Relaxed surfaces of GaZn2CuS4 (I-4)

Miller indices refer to the conventional cell with roughly a = 5.4 Å, c = 10.8 Å. A slab's termination, or an adsorbate's site, needn't be the most stable one. Unless it was free, the lattice is the bulk crystal's, which may come from another functional.

A (102) slab (6 Cu, 6 Ga, 24 S and 12 Zn atoms), relaxed in r2SCAN with the first 16 atoms held:
48
Lattice="5.3383 0 0 0 15.1166 0 0 0 23.6396" pbc="T T F"
S 1.329 0.035 10.849
Cu 2.669 1.894 10.871
S 1.371 3.783 10.862
Ga 2.669 5.673 10.871
S 1.34 7.541 10.901
Zn 2.669 9.452 10.871
S 1.298 11.334 10.87
Zn 2.669 13.231 10.871
S 3.998 5.708 12.739
Zn 0 0.009 12.76
S 3.967 1.89 12.76
Zn 0 3.788 12.76
Cu 0 7.567 12.76
S 4.04 9.456 12.752
Ga 0 11.346 12.76
S 4.009 13.215 12.79
S 1.269 3.801 6.898
S 1.321 11.326 6.86
S 1.253 7.607 6.963
S 1.239 15.112 7.069
Cu 2.231 5.692 7.53
Zn 2.336 1.98 7.557
Ga 2.27 9.458 7.558
Zn 2.342 13.198 7.553
Zn 0.104 3.838 8.848
Cu 0.147 11.324 8.842
Zn 0.008 7.503 8.919
Ga 5.323 0.018 8.973
S 4.06 1.903 9.043
S 3.955 5.659 8.98
S 4.026 9.506 8.967
S 4.086 13.186 8.994
S 1.389 7.55 14.594
S 1.357 11.434 14.613
S 1.394 15.093 14.637
Ga 2.681 1.895 14.705
S 1.336 3.761 14.672
Zn 2.732 5.585 14.718
Zn 2.652 9.515 14.662
Cu 2.848 13.271 14.817
Ga 5.005 7.563 15.995
Cu 4.94 3.794 16.071
Zn 4.98 11.46 16.115
Zn 4.956 15.092 16.118
S 3.875 1.913 16.604
S 3.976 9.444 16.602
S 4.011 5.725 16.651
S 3.923 13.243 16.832

A (100) slab (4 Cu, 4 Ga, 16 S and 8 Zn atoms), relaxed in r2SCAN:
32
Lattice="5.3383 0 0 0 10.7016 0 0 0 24.8896" pbc="T T F"
S 1.215 1.113 6.772
S 4.031 4.152 6.909
Zn 0.022 2.588 7.882
Zn 2.409 0.589 8.461
Ga 2.996 4.798 8.631
Cu 5.333 8.004 9.226
S 4.088 1.415 9.738
S 1.246 3.958 9.697
S 3.863 6.596 9.802
S 1.417 9.473 9.786
Cu 2.672 2.71 10.984
Ga 5.293 0.027 11.076
Zn 0.063 5.357 11.144
Zn 2.636 8.054 11.189
S 1.345 1.364 12.347
S 3.944 4.015 12.427
S 1.324 6.715 12.542
S 4.064 9.366 12.463
Zn 2.606 0.006 13.745
Zn 0.033 2.703 13.701
Ga 2.715 5.378 13.814
Cu 5.335 8.061 13.906
S 4.144 1.246 15.088
S 1.252 4.122 15.103
S 3.919 6.766 15.151
S 1.423 9.309 15.193
Cu 2.674 2.653 15.664
Ga 5.012 10.148 16.258
Zn 0.26 5.94 16.429
Zn 2.647 7.939 17.008
S 3.977 9.503 17.98
S 1.454 6.463 18.118

A (110) slab (3 Cu, 3 Ga, 12 S and 6 Zn atoms), relaxed in r2SCAN with the first 8 atoms held:
24
Lattice="6.5482 0 0 -2.1963 6.1689 0 0 0 23.6285" pbc="T T F"
S 2.183 5.426 10.845
Ga 0 0 10.867
S -0.027 2.293 10.889
Zn 2.176 3.084 10.867
S -1.111 5.376 12.724
Zn 3.274 0 12.754
S 3.287 2.328 12.784
Cu -1.098 3.084 12.754
S 2.123 5.425 6.785
S -0.05 2.409 6.966
Zn 6.239 0.193 7.53
Ga 1.877 3.381 7.582
Cu 1.208 6.022 8.842
S 3.253 2.233 8.908
Zn 5.426 3.082 8.998
S -1.059 5.412 8.974
S 0.016 2.316 14.59
S 2.202 5.36 14.599
Ga 2.175 3.067 14.736
Zn -2.138 6.156 14.841
Cu 2.965 0.143 16.005
Zn 5.166 3.344 16.112
S 3.214 2.299 16.544
S -1.126 5.449 16.721

A (103) slab (4 Cu, 4 Ga, 16 S and 8 Zn atoms), relaxed in r2SCAN with the first 12 atoms held:
32
Lattice="5.3383 0 0 -2.6691 9.6307 0 0 0 25.6413" pbc="T T F"
S -1.329 7.772 10.811
Zn 2.669 0.021 11.156
S 1.298 1.866 11.525
Zn 2.669 3.726 11.898
S 1.329 5.613 12.254
Cu 2.669 7.432 12.639
S 1.371 9.286 13.002
Ga 0 1.507 13.381
S 4.009 3.333 13.777
Zn 0 5.213 14.122
S -1.371 7.058 14.491
Zn 0 8.919 14.864
S -1.37 8.542 6.999
S 1.331 2.623 7.621
Ga 2.234 0.62 7.895
S 1.25 6.269 8.508
Zn 2.374 4.313 8.629
Zn 2.667 8.099 8.79
S 4.01 0.427 9.311
Cu 0.106 2.238 9.521
S 4.105 4.061 10.08
Ga 0.016 5.997 10.369
S 1.383 1.228 15.23
Cu 2.862 3.011 15.769
S 1.375 4.839 15.995
Ga 2.698 6.701 16.374
Zn -0.284 1.121 16.734
S 1.433 8.621 16.721
Zn -0.403 4.541 17.435
S 3.879 2.615 17.798
Cu -0.091 7.658 17.827
S -1.599 6.281 18.36

A (110) slab (6 Cu, 6 Ga, 24 S and 12 Zn atoms), relaxed in r2SCAN:
48
Lattice="7.5495 0 0 0 10.7016 0 0 0 25.5082" pbc="T T F"
S 5.781 1.289 6.735
S 2.025 1.371 6.982
Zn 0.085 0.395 7.604
Ga 3.964 0.598 7.752
Cu 5.553 2.469 8.76
S 7.366 3.933 8.77
Zn 1.776 2.877 8.855
S 3.792 3.95 8.866
S 3.792 9.366 8.97
S 0.071 9.342 9.077
Cu 1.959 8.254 9.508
Zn 5.677 8.268 9.516
Zn 7.534 5.098 10.661
Ga 3.781 5.155 10.726
S 5.685 1.249 10.818
S 1.863 1.34 10.841
S 1.907 6.52 10.853
S 5.643 6.538 10.91
Ga 0.048 0 11.012
Zn 3.727 10.681 11.032
Zn 5.674 2.558 12.75
S 0.02 3.918 12.738
S 3.773 3.901 12.68
Cu 5.659 7.935 12.735
Cu 1.89 2.584 12.773
Zn 1.876 7.909 12.759
S 3.776 9.251 12.829
S 7.529 9.268 12.77
Zn 3.822 5.331 14.476
Ga 7.502 5.351 14.496
S 1.907 1.187 14.598
S 5.643 1.169 14.655
S 1.864 6.599 14.69
S 5.687 6.691 14.668
Zn 0.015 10.449 14.847
Ga 3.769 10.505 14.782
Zn 1.873 2.917 15.993
Cu 5.59 2.904 16
S 7.479 3.991 16.431
S 3.757 4.015 16.538
S 3.757 9.301 16.643
Cu 1.996 7.82 16.748
Zn 5.773 8.228 16.654
S 0.183 9.284 16.738
Ga 3.586 5.948 17.756
Zn 7.464 5.746 17.904
S 5.524 6.722 18.526
S 1.769 6.64 18.773
